Relaxed structures from a DFT study of ZnI adsorbed on Cu(111)

They can include metastable forms and reference structures, such as a clean host or a free molecule. Learned potentials proposed many of the starting structures, and made any amorphous part.

A slab (Cu64IZn), relaxed in rev-vdW-DF2 with the first 32 atoms held:
66
Lattice="10.2041 0 0 -5.102 8.837 0 0 0 25" pbc="T T F"
Cu 1.276 0.736 6
Cu 3.826 0.736 6
Cu 6.378 0.736 6
Cu 8.929 0.736 6
Cu 0 2.946 6
Cu 2.551 2.946 6
Cu 5.102 2.946 6
Cu 7.653 2.946 6
Cu -1.276 5.155 6
Cu 1.275 5.155 6
Cu 3.826 5.155 6
Cu 6.378 5.155 6
Cu -2.551 7.364 6
Cu 0 7.364 6
Cu 2.551 7.364 6
Cu 5.102 7.364 6
Cu 0 0 8.083
Cu 2.551 0 8.083
Cu 5.102 0 8.083
Cu 7.653 0 8.083
Cu -1.276 2.209 8.083
Cu 1.275 2.209 8.083
Cu 3.826 2.209 8.083
Cu 6.378 2.209 8.083
Cu -2.551 4.418 8.083
Cu 0 4.418 8.083
Cu 2.551 4.418 8.083
Cu 5.102 4.418 8.083
Cu -3.827 6.628 8.083
Cu -1.276 6.628 8.083
Cu 1.276 6.628 8.083
Cu 3.826 6.628 8.083
Cu -0.027 1.495 10.148
Cu 7.621 1.494 10.146
Cu -1.309 3.705 10.142
Cu -2.584 5.911 10.143
Cu -0.036 5.908 10.14
Cu 2.521 5.91 10.149
Cu 5.072 5.908 10.128
Cu 1.24 8.118 10.149
Cu 2.528 1.496 10.161
Cu 5.062 1.492 10.158
Cu 1.257 3.691 10.169
Cu 3.797 3.695 10.168
Cu 6.326 3.694 10.171
Cu -3.856 8.115 10.152
Cu -1.309 8.136 10.167
Cu 3.795 8.117 10.151
Cu 3.786 0.712 12.245
Cu 6.362 0.744 12.192
Cu 1.216 0.755 12.194
Cu 8.888 0.768 12.218
Cu -0.056 2.972 12.211
Cu 7.63 2.966 12.206
Cu -1.31 5.177 12.211
Cu 1.223 5.19 12.21
Cu 3.77 5.2 12.189
Cu 6.363 5.179 12.203
Cu -2.597 7.373 12.209
Cu -0.034 7.372 12.204
Cu 2.509 7.391 12.227
Cu 5.06 7.421 12.204
Cu 2.473 2.985 12.251
Cu 5.096 2.98 12.253
Zn 5.066 5.964 14.186
I 3.762 2.182 14.482

A slab (Cu64IZn), relaxed in rev-vdW-DF2 with the first 32 atoms held:
66
Lattice="10.2041 0 0 -5.102 8.837 0 0 0 25" pbc="T T F"
Cu 1.276 0.736 6
Cu 3.826 0.736 6
Cu 6.378 0.736 6
Cu 8.929 0.736 6
Cu 0 2.946 6
Cu 2.551 2.946 6
Cu 5.102 2.946 6
Cu 7.653 2.946 6
Cu -1.276 5.155 6
Cu 1.275 5.155 6
Cu 3.826 5.155 6
Cu 6.378 5.155 6
Cu -2.551 7.364 6
Cu 0 7.364 6
Cu 2.551 7.364 6
Cu 5.102 7.364 6
Cu 0 0 8.083
Cu 2.551 0 8.083
Cu 5.102 0 8.083
Cu 7.653 0 8.083
Cu -1.276 2.209 8.083
Cu 1.275 2.209 8.083
Cu 3.826 2.209 8.083
Cu 6.378 2.209 8.083
Cu -2.551 4.418 8.083
Cu 0 4.418 8.083
Cu 2.551 4.418 8.083
Cu 5.102 4.418 8.083
Cu -3.827 6.628 8.083
Cu -1.276 6.628 8.083
Cu 1.276 6.628 8.083
Cu 3.826 6.628 8.083
Cu 7.623 1.49 10.127
Cu -1.307 3.7 10.142
Cu -2.584 5.909 10.144
Cu -0.032 5.91 10.145
Cu -3.857 8.118 10.141
Cu -1.308 8.12 10.144
Cu 1.244 8.119 10.142
Cu -0.034 1.495 10.15
Cu 2.521 1.503 10.162
Cu 5.07 1.504 10.166
Cu 1.256 3.699 10.16
Cu 3.794 3.701 10.169
Cu 6.334 3.694 10.166
Cu 2.527 5.9 10.16
Cu 5.061 5.902 10.162
Cu 3.79 8.119 10.15
Cu 1.233 0.746 12.204
Cu 3.781 0.732 12.199
Cu 6.328 0.733 12.2
Cu 8.914 0.745 12.204
Cu 2.475 2.945 12.244
Cu -0.055 2.967 12.211
Cu 7.631 2.99 12.2
Cu -1.314 5.184 12.214
Cu 1.211 5.192 12.199
Cu 3.79 5.221 12.244
Cu 6.359 5.196 12.199
Cu -2.589 7.386 12.211
Cu -0.045 7.383 12.214
Cu 2.505 7.401 12.211
Cu 5.073 7.396 12.204
Cu 5.084 2.956 12.257
Zn 7.634 1.483 14.172
I 3.709 3.75 14.477

A slab (Cu64IZn), relaxed in rev-vdW-DF2 with the first 32 atoms held:
66
Lattice="10.2041 0 0 -5.102 8.837 0 0 0 25" pbc="T T F"
Cu 1.276 0.736 6
Cu 3.826 0.736 6
Cu 6.378 0.736 6
Cu 8.929 0.736 6
Cu 0 2.946 6
Cu 2.551 2.946 6
Cu 5.102 2.946 6
Cu 7.653 2.946 6
Cu -1.276 5.155 6
Cu 1.275 5.155 6
Cu 3.826 5.155 6
Cu 6.378 5.155 6
Cu -2.551 7.364 6
Cu 0 7.364 6
Cu 2.551 7.364 6
Cu 5.102 7.364 6
Cu 0 0 8.083
Cu 2.551 0 8.083
Cu 5.102 0 8.083
Cu 7.653 0 8.083
Cu -1.276 2.209 8.083
Cu 1.275 2.209 8.083
Cu 3.826 2.209 8.083
Cu 6.378 2.209 8.083
Cu -2.551 4.418 8.083
Cu 0 4.418 8.083
Cu 2.551 4.418 8.083
Cu 5.102 4.418 8.083
Cu -3.827 6.628 8.083
Cu -1.276 6.628 8.083
Cu 1.276 6.628 8.083
Cu 3.826 6.628 8.083
Cu -0.033 1.489 10.143
Cu 2.516 1.491 10.146
Cu 5.069 1.492 10.141
Cu 7.621 1.491 10.145
Cu 3.793 3.701 10.148
Cu 2.525 5.912 10.131
Cu 1.24 8.12 10.14
Cu 3.796 8.118 10.133
Cu -1.308 3.711 10.161
Cu 1.246 3.7 10.152
Cu 6.347 3.712 10.167
Cu -2.582 5.91 10.17
Cu -0.039 5.907 10.16
Cu 5.082 5.908 10.165
Cu -3.851 8.109 10.166
Cu -1.319 8.114 10.161
Cu 1.233 0.773 12.21
Cu 3.788 0.776 12.203
Cu 6.331 0.766 12.209
Cu 8.888 0.764 12.218
Cu 7.614 2.941 12.198
Cu -0.025 2.954 12.209
Cu 2.511 2.961 12.218
Cu 5.055 2.957 12.208
Cu -1.274 5.152 12.234
Cu 1.256 5.171 12.212
Cu 3.776 5.152 12.203
Cu -0.027 7.404 12.194
Cu 2.487 7.406 12.187
Cu 5.045 7.413 12.205
Cu 6.323 5.155 12.257
Cu -2.588 7.423 12.252
Zn 3.682 6.648 14.178
I -2.473 5.913 14.483

A slab (Cu64IZn), relaxed in rev-vdW-DF2 with the first 32 atoms held:
66
Lattice="10.2041 0 0 -5.102 8.837 0 0 0 25" pbc="T T F"
Cu 1.276 0.736 6
Cu 3.826 0.736 6
Cu 6.378 0.736 6
Cu 8.929 0.736 6
Cu 0 2.946 6
Cu 2.551 2.946 6
Cu 5.102 2.946 6
Cu 7.653 2.946 6
Cu -1.276 5.155 6
Cu 1.275 5.155 6
Cu 3.826 5.155 6
Cu 6.378 5.155 6
Cu -2.551 7.364 6
Cu 0 7.364 6
Cu 2.551 7.364 6
Cu 5.102 7.364 6
Cu 0 0 8.083
Cu 2.551 0 8.083
Cu 5.102 0 8.083
Cu 7.653 0 8.083
Cu -1.276 2.209 8.083
Cu 1.275 2.209 8.083
Cu 3.826 2.209 8.083
Cu 6.378 2.209 8.083
Cu -2.551 4.418 8.083
Cu 0 4.418 8.083
Cu 2.551 4.418 8.083
Cu 5.102 4.418 8.083
Cu -3.827 6.628 8.083
Cu -1.276 6.628 8.083
Cu 1.276 6.628 8.083
Cu 3.826 6.628 8.083
Cu 2.519 1.491 10.148
Cu 2.518 5.908 10.135
Cu 5.072 5.909 10.134
Cu 3.796 8.121 10.135
Cu -0.032 1.49 10.156
Cu 5.069 1.491 10.153
Cu 7.623 1.489 10.158
Cu -1.307 3.7 10.156
Cu 1.244 3.701 10.156
Cu 3.792 3.707 10.156
Cu 6.344 3.702 10.16
Cu -2.585 5.91 10.16
Cu -0.029 5.909 10.158
Cu -3.865 8.118 10.156
Cu -1.308 8.12 10.153
Cu 1.251 8.115 10.156
Cu 1.239 0.761 12.216
Cu 3.787 0.759 12.216
Cu 6.339 0.758 12.214
Cu 8.893 0.754 12.224
Cu -0.037 2.967 12.222
Cu 2.511 2.964 12.216
Cu 5.062 2.966 12.215
Cu 7.616 2.967 12.216
Cu -1.313 5.176 12.216
Cu 1.242 5.177 12.223
Cu 3.787 5.17 12.211
Cu 6.334 5.18 12.228
Cu -2.589 7.388 12.215
Cu -0.038 7.386 12.214
Cu 2.512 7.387 12.218
Cu 5.069 7.391 12.212
Zn 3.809 6.636 14.214
I 3.803 6.628 16.659

A slab (Cu64IZn), relaxed in rev-vdW-DF2 with the first 32 atoms held:
66
Lattice="10.2041 0 0 -5.102 8.837 0 0 0 25" pbc="T T F"
Cu 1.276 0.736 6
Cu 3.826 0.736 6
Cu 6.378 0.736 6
Cu 8.929 0.736 6
Cu 0 2.946 6
Cu 2.551 2.946 6
Cu 5.102 2.946 6
Cu 7.653 2.946 6
Cu -1.276 5.155 6
Cu 1.275 5.155 6
Cu 3.826 5.155 6
Cu 6.378 5.155 6
Cu -2.551 7.364 6
Cu 0 7.364 6
Cu 2.551 7.364 6
Cu 5.102 7.364 6
Cu 0 0 8.083
Cu 2.551 0 8.083
Cu 5.102 0 8.083
Cu 7.653 0 8.083
Cu -1.276 2.209 8.083
Cu 1.275 2.209 8.083
Cu 3.826 2.209 8.083
Cu 6.378 2.209 8.083
Cu -2.551 4.418 8.083
Cu 0 4.418 8.083
Cu 2.551 4.418 8.083
Cu 5.102 4.418 8.083
Cu -3.827 6.628 8.083
Cu -1.276 6.628 8.083
Cu 1.276 6.628 8.083
Cu 3.826 6.628 8.083
Cu 6.347 3.7 10.116
Cu -1.307 8.119 10.149
Cu -0.032 1.491 10.156
Cu 2.521 1.49 10.154
Cu 5.072 1.494 10.153
Cu 7.617 1.493 10.155
Cu -1.311 3.703 10.155
Cu 1.243 3.702 10.154
Cu 3.8 3.7 10.153
Cu -2.585 5.907 10.153
Cu -0.035 5.91 10.156
Cu 2.522 5.908 10.159
Cu 5.073 5.905 10.153
Cu -3.857 8.118 10.154
Cu 1.242 8.121 10.156
Cu 3.794 8.119 10.154
Cu 1.239 0.757 12.218
Cu 3.788 0.755 12.216
Cu 6.338 0.758 12.229
Cu 8.891 0.758 12.214
Cu -0.037 2.967 12.214
Cu 2.515 2.966 12.211
Cu 5.062 2.963 12.213
Cu 7.615 2.968 12.213
Cu -1.314 5.178 12.229
Cu 1.237 5.177 12.216
Cu 3.791 5.175 12.232
Cu 6.342 5.181 12.214
Cu -2.587 7.388 12.216
Cu -0.041 7.388 12.218
Cu 2.513 7.386 12.216
Cu 5.066 7.385 12.211
Zn 6.33 3.708 14.218
I 6.346 3.693 16.662
